Relaxed structures from a DFT study of the reaction Cl* + SiMe3* → SiMe3Cl (ligand's removal by a reducing agent's fragment; following SiMe3Cl → SiMe3* + Cl*; the grafted Si is bonded to three Cu of the surface) on bare Cu(111)

They can include metastable forms and reference structures, such as a clean host or a free molecule. Learned potentials proposed many of the starting structures, and made any amorphous part.

A slab (C3ClCu64H9Si), relaxed in r2SCAN+rVV10 with the first 32 atoms held:
78
Lattice="10.07 0 0 -5.035 8.7209 0 0 0 22.5" pbc="T T F"
Cu 0 1.454 6
Cu 2.518 1.454 6
Cu 5.035 1.454 6
Cu 7.553 1.454 6
Cu -1.259 3.634 6
Cu 1.259 3.634 6
Cu 3.776 3.634 6
Cu 6.294 3.634 6
Cu -2.517 5.814 6
Cu 0 5.814 6
Cu 2.517 5.814 6
Cu 5.035 5.814 6
Cu -3.776 7.994 6
Cu -1.259 7.994 6
Cu 1.259 7.994 6
Cu 3.776 7.994 6
Cu 1.259 0.727 8.056
Cu 3.776 0.727 8.056
Cu 6.294 0.727 8.056
Cu 8.811 0.727 8.056
Cu 0 2.907 8.056
Cu 2.517 2.907 8.056
Cu 5.035 2.907 8.056
Cu 7.552 2.907 8.056
Cu -1.259 5.087 8.056
Cu 1.259 5.087 8.056
Cu 3.776 5.087 8.056
Cu 6.294 5.087 8.056
Cu -2.518 7.267 8.056
Cu 0 7.267 8.056
Cu 2.518 7.267 8.056
Cu 5.035 7.267 8.056
Cu 2.514 0.002 10.09
Cu 5.028 0.001 10.086
Cu 7.546 0.022 10.117
Cu 10.063 0.002 10.09
Cu 1.254 2.185 10.09
Cu 3.769 2.208 10.114
Cu 6.293 2.187 10.111
Cu 8.799 2.188 10.118
Cu -0.022 4.356 10.116
Cu 2.512 4.368 10.086
Cu 5.044 4.356 10.12
Cu 7.547 4.358 10.111
Cu -1.263 6.547 10.086
Cu 1.275 6.531 10.107
Cu 3.767 6.542 10.086
Cu 6.266 6.533 10.114
Cu 0.024 1.439 12.114
Cu 4.998 1.436 12.099
Cu 2.507 1.455 12.127
Cu 1.258 3.632 12.11
Cu -0.002 5.832 12.114
Cu -2.521 5.855 12.099
Cu -3.783 8.002 12.127
Cu -1.268 7.999 12.133
Cu 1.243 7.987 12.114
Cu 3.777 7.996 12.11
Cu 7.544 1.406 12.186
Cu -1.221 3.665 12.187
Cu 3.753 3.666 12.194
Cu 6.257 3.655 12.163
Cu 2.53 5.807 12.19
Cu 4.995 5.818 12.195
Cl 7.544 2.914 14.024
Si 3.749 5.101 14.357
H 2.848 2.795 14.872
H 4.62 2.776 14.868
H 1.298 5.488 14.864
H 6.197 5.514 14.869
H 2.178 7.024 14.86
H 5.291 7.036 14.874
C 3.741 3.37 15.126
C 2.246 5.966 15.122
C 5.242 5.975 15.128
H 3.748 3.521 16.214
H 2.375 5.895 16.21
H 5.114 5.893 16.215

A slab (C3ClCu64H9Si), relaxed in r2SCAN+rVV10 with the first 32 atoms held:
78
Lattice="10.07 0 0 -5.035 8.7209 0 0 0 22.5" pbc="T T F"
Cu 0 1.454 6
Cu 2.518 1.454 6
Cu 5.035 1.454 6
Cu 7.553 1.454 6
Cu -1.259 3.634 6
Cu 1.259 3.634 6
Cu 3.776 3.634 6
Cu 6.294 3.634 6
Cu -2.517 5.814 6
Cu 0 5.814 6
Cu 2.517 5.814 6
Cu 5.035 5.814 6
Cu -3.776 7.994 6
Cu -1.259 7.994 6
Cu 1.259 7.994 6
Cu 3.776 7.994 6
Cu 1.259 0.727 8.056
Cu 3.776 0.727 8.056
Cu 6.294 0.727 8.056
Cu 8.811 0.727 8.056
Cu 0 2.907 8.056
Cu 2.517 2.907 8.056
Cu 5.035 2.907 8.056
Cu 7.552 2.907 8.056
Cu -1.259 5.087 8.056
Cu 1.259 5.087 8.056
Cu 3.776 5.087 8.056
Cu 6.294 5.087 8.056
Cu -2.518 7.267 8.056
Cu 0 7.267 8.056
Cu 2.518 7.267 8.056
Cu 5.035 7.267 8.056
Cu 2.514 0.003 10.085
Cu 5.03 0.005 10.085
Cu 7.548 0.005 10.095
Cu 10.063 0.005 10.095
Cu 1.23 2.172 10.116
Cu 3.772 2.2 10.104
Cu 6.306 2.185 10.134
Cu 8.806 2.183 10.095
Cu -0.005 4.366 10.085
Cu 2.525 4.358 10.105
Cu 5.026 4.363 10.111
Cu 7.533 4.359 10.109
Cu -1.264 6.545 10.09
Cu 1.254 6.544 10.086
Cu 6.277 6.535 10.11
Cu 3.78 6.558 10.136
Cu 2.503 1.446 12.111
Cu 5.024 1.422 12.104
Cu -1.25 3.65 12.113
Cu 1.236 3.64 12.114
Cu -2.492 5.837 12.115
Cu -0.007 5.82 12.134
Cu 2.476 5.835 12.109
Cu -3.767 8.007 12.11
Cu -1.265 7.999 12.131
Cu 1.241 7.993 12.116
Cu -0.03 1.445 12.195
Cu 7.575 1.44 12.201
Cu 3.729 3.616 12.177
Cu 6.322 3.623 12.168
Cu 5.032 5.856 12.169
Cu 3.767 8.035 12.2
Cl 5.013 4.353 14.018
Si 8.868 0.773 14.365
H 6.417 1.233 14.842
H 2.965 7.159 14.849
H 1.249 1.143 14.873
H 0.38 2.684 14.871
H 7.363 2.723 14.92
H 4.73 7.195 14.907
C 0.305 1.626 15.134
C 7.382 1.654 15.135
C 3.828 7.765 15.132
H 7.485 1.53 16.221
H 0.177 1.556 16.222
H 3.788 7.917 16.219

A slab (C3ClCu64H9Si), relaxed in r2SCAN+rVV10 with the first 32 atoms held:
78
Lattice="10.07 0 0 -5.035 8.7209 0 0 0 22.5" pbc="T T F"
Cu 0 1.454 6
Cu 2.518 1.454 6
Cu 5.035 1.454 6
Cu 7.553 1.454 6
Cu -1.259 3.634 6
Cu 1.259 3.634 6
Cu 3.776 3.634 6
Cu 6.294 3.634 6
Cu -2.517 5.814 6
Cu 0 5.814 6
Cu 2.517 5.814 6
Cu 5.035 5.814 6
Cu -3.776 7.994 6
Cu -1.259 7.994 6
Cu 1.259 7.994 6
Cu 3.776 7.994 6
Cu 1.259 0.727 8.056
Cu 3.776 0.727 8.056
Cu 6.294 0.727 8.056
Cu 8.811 0.727 8.056
Cu 0 2.907 8.056
Cu 2.517 2.907 8.056
Cu 5.035 2.907 8.056
Cu 7.552 2.907 8.056
Cu -1.259 5.087 8.056
Cu 1.259 5.087 8.056
Cu 3.776 5.087 8.056
Cu 6.294 5.087 8.056
Cu -2.518 7.267 8.056
Cu 0 7.267 8.056
Cu 2.518 7.267 8.056
Cu 5.035 7.267 8.056
Cu 2.51 0.016 10.105
Cu 5.029 0.014 10.105
Cu 7.55 0.001 10.085
Cu 10.06 0.001 10.084
Cu -1.266 2.205 10.112
Cu 1.261 2.178 10.104
Cu 3.769 2.184 10.084
Cu 6.276 2.177 10.105
Cu -2.518 4.369 10.112
Cu -0.013 4.367 10.112
Cu 2.522 4.359 10.104
Cu 5.019 4.36 10.105
Cu -3.764 6.534 10.113
Cu -1.265 6.537 10.112
Cu 1.235 6.533 10.112
Cu 3.77 6.549 10.084
Cu -0.005 1.442 12.112
Cu 7.536 1.442 12.115
Cu 1.27 3.63 12.1
Cu 6.269 3.626 12.102
Cu 2.528 5.82 12.114
Cu 5.011 5.824 12.116
Cu -3.795 8.013 12.118
Cu -1.271 8.019 12.101
Cu 1.262 8.01 12.112
Cu 3.768 7.999 12.129
Cu 2.532 1.472 12.197
Cu 5.002 1.472 12.198
Cu -1.267 3.584 12.183
Cu 3.768 3.611 12.196
Cu -2.573 5.846 12.187
Cu 0.039 5.845 12.183
Cl -1.265 5.093 14.023
Si 3.771 2.18 14.366
H 1.805 0.649 14.847
H 6.079 1.243 14.85
H 3.427 4.647 14.847
H 1.309 2.347 14.892
H 5.144 4.227 14.896
H -0.177 8.685 14.892
C 5.05 1.012 15.133
C 2.12 1.656 15.133
C 4.14 3.871 15.134
H 4.966 1.132 16.221
H 2.264 1.667 16.221
H 4.074 3.74 16.222

A slab (C3ClCu64H9Si), relaxed in r2SCAN+rVV10 with the first 32 atoms held:
78
Lattice="10.07 0 0 -5.035 8.7209 0 0 0 22.5" pbc="T T F"
Cu 0 1.454 6
Cu 2.518 1.454 6
Cu 5.035 1.454 6
Cu 7.552 1.454 6
Cu -1.259 3.634 6
Cu 1.259 3.634 6
Cu 3.776 3.634 6
Cu 6.294 3.634 6
Cu -2.518 5.814 6
Cu 0 5.814 6
Cu 2.518 5.814 6
Cu 5.035 5.814 6
Cu -3.776 7.994 6
Cu -1.259 7.994 6
Cu 1.259 7.994 6
Cu 3.776 7.994 6
Cu 1.259 0.727 8.056
Cu 3.776 0.727 8.056
Cu 6.294 0.727 8.056
Cu 8.811 0.727 8.056
Cu 0 2.907 8.056
Cu 2.518 2.907 8.056
Cu 5.035 2.907 8.056
Cu 7.552 2.907 8.056
Cu -1.259 5.087 8.056
Cu 1.259 5.087 8.056
Cu 3.776 5.087 8.056
Cu 6.294 5.087 8.056
Cu -2.518 7.267 8.056
Cu 0 7.267 8.056
Cu 2.518 7.267 8.056
Cu 5.035 7.267 8.056
Cu 5.029 0.017 10.11
Cu 7.545 0.016 10.11
Cu 1.252 2.187 10.086
Cu 3.784 2.178 10.107
Cu 6.287 2.185 10.117
Cu 8.791 2.178 10.105
Cu -0.006 4.365 10.087
Cu 2.511 4.365 10.087
Cu 5.04 4.368 10.128
Cu 7.534 4.369 10.127
Cu -1.277 6.538 10.102
Cu 1.253 6.547 10.08
Cu 3.781 6.538 10.102
Cu 6.287 6.546 10.084
Cu -5.03 8.716 10.107
Cu -2.536 8.716 10.107
Cu 0.007 1.458 12.113
Cu 2.495 1.458 12.114
Cu 1.251 3.639 12.132
Cu -1.233 3.654 12.103
Cu 3.734 3.655 12.107
Cu -0.006 5.818 12.117
Cu 2.506 5.818 12.118
Cu -1.263 7.996 12.117
Cu 1.251 7.963 12.112
Cu 3.765 7.996 12.117
Cu 4.989 1.441 12.185
Cu 7.584 1.439 12.182
Cu 6.285 3.66 12.175
Cu -2.545 5.846 12.191
Cu 5.046 5.847 12.191
Cu -3.785 7.974 12.193
Cl 6.292 2.173 14.04
Si -3.788 6.565 14.357
H -2.192 4.657 14.849
H 0.345 0.149 14.883
H 2.114 0.17 14.864
H 4.707 4.643 14.86
H -1.34 6.21 14.876
H 3.836 6.186 14.871
C -2.28 5.71 15.121
C 4.781 5.7 15.123
C -3.796 8.294 15.131
H -2.419 5.764 16.209
H 4.915 5.765 16.211
H -3.782 8.142 16.218

A slab (C3ClCu64H9Si), relaxed in r2SCAN+rVV10 with the first 32 atoms held:
78
Lattice="10.07 0 0 -5.035 8.7209 0 0 0 25" pbc="T T F"
Cu 0 1.454 6
Cu 2.518 1.454 6
Cu 5.035 1.454 6
Cu 7.553 1.454 6
Cu -1.259 3.634 6
Cu 1.259 3.634 6
Cu 3.776 3.634 6
Cu 6.294 3.634 6
Cu -2.517 5.814 6
Cu 0 5.814 6
Cu 2.517 5.814 6
Cu 5.035 5.814 6
Cu -3.776 7.994 6
Cu -1.259 7.994 6
Cu 1.259 7.994 6
Cu 3.776 7.994 6
Cu 1.259 0.727 8.056
Cu 3.776 0.727 8.056
Cu 6.294 0.727 8.056
Cu 8.811 0.727 8.056
Cu 0 2.907 8.056
Cu 2.517 2.907 8.056
Cu 5.035 2.907 8.056
Cu 7.552 2.907 8.056
Cu -1.259 5.087 8.056
Cu 1.259 5.087 8.056
Cu 3.776 5.087 8.056
Cu 6.294 5.087 8.056
Cu -2.518 7.267 8.056
Cu 0 7.267 8.056
Cu 2.518 7.267 8.056
Cu 5.035 7.267 8.056
Cu 2.514 0.002 10.09
Cu 5.028 0 10.085
Cu 7.546 0.022 10.116
Cu 10.063 0.001 10.089
Cu 1.254 2.185 10.089
Cu 3.769 2.208 10.113
Cu 6.293 2.186 10.111
Cu 8.799 2.187 10.118
Cu -0.022 4.356 10.116
Cu 2.512 4.367 10.085
Cu 5.044 4.356 10.12
Cu 7.547 4.358 10.111
Cu -1.263 6.547 10.086
Cu 1.276 6.531 10.106
Cu 3.767 6.542 10.085
Cu 6.266 6.533 10.114
Cu 0.024 1.439 12.114
Cu 4.998 1.436 12.098
Cu 2.507 1.455 12.126
Cu 1.257 3.632 12.109
Cu -0.002 5.832 12.113
Cu -2.521 5.855 12.098
Cu -3.783 8.002 12.126
Cu -1.268 8 12.133
Cu 1.243 7.987 12.113
Cu 3.777 7.996 12.109
Cu 7.544 1.406 12.186
Cu -1.221 3.665 12.186
Cu 3.753 3.666 12.193
Cu 6.257 3.655 12.162
Cu 2.53 5.807 12.19
Cu 4.995 5.818 12.193
Cl 7.545 2.913 14.023
Si 3.752 5.1 14.353
H 2.845 2.797 14.866
H 4.617 2.772 14.861
H 1.302 5.493 14.861
H 6.201 5.51 14.861
H 2.186 7.026 14.859
H 5.295 7.033 14.875
C 3.74 3.368 15.121
C 2.251 5.967 15.12
C 5.247 5.97 15.124
H 3.747 3.517 16.209
H 2.38 5.895 16.208
H 5.122 5.884 16.211
